Relaxed point defects in LaPd3S4 (Pm-3n)

Each is one defect in a periodic cell, named by the atoms that it adds and removes. Nearby atoms may have rearranged, and its site needn't be the most stable one. Unless it was free, the lattice is the bulk crystal's, which may come from another functional.

One S vacancy (La6Pd18S23), relaxed in r2SCAN:
47
Lattice="6.767 0 -6.767 0 -6.767 6.767 -13.534 -13.534 6.767" pbc="T T T"
S 5.08 -1.705 -5.088
La 3.387 -3.38 -3.38
S -1.694 -8.461 -1.694
S 1.706 -5.089 -1.692
S 5.062 -5.088 -1.687
Pd 0.002 -3.385 -1.692
S 1.679 -1.687 -1.705
La -6.766 -13.533 0.001
Pd -3.386 -8.547 0.024
Pd 3.382 -8.459 0.002
La -0.003 -6.77 -0.003
Pd 3.4 -5.117 0.014
Pd 0.014 -3.367 1.65
S -1.765 -11.84 1.695
Pd -0.016 -10.164 1.734
S -5.072 -8.532 1.694
S -1.679 -8.463 1.704
S 1.678 -8.459 1.706
S -1.692 -5.061 1.678
S 1.7 -5.067 1.7
Pd -5.075 -13.552 3.401
Pd -8.37 -13.531 3.36
Pd -1.78 -13.51 3.381
La -3.384 -10.151 3.383
Pd -5.033 -6.783 3.37
Pd -1.692 -6.765 3.382
Pd 1.65 -6.753 3.4
S -8.404 -11.842 5.021
S -5.073 -11.839 5.002
Pd -6.743 -10.153 4.987
S -5.075 -15.28 5.13
S -8.457 -15.224 5.077
S -1.696 -11.83 5.088
S -1.692 -8.459 5.075
S -5.063 -8.446 5.071
Pd -6.764 -16.941 5.164
Pd -10.133 -11.842 6.749
Pd -10.174 -15.137 6.77
La -6.774 -13.541 6.76
Pd -3.397 -11.8 6.751
S -8.386 -18.613 8.456
Pd -6.785 -16.9 8.459
S -11.845 -15.153 8.455
S -8.513 -15.171 8.459
S -5.084 -11.851 8.45
La -10.143 -16.91 10.157
S -11.846 -18.612 11.915
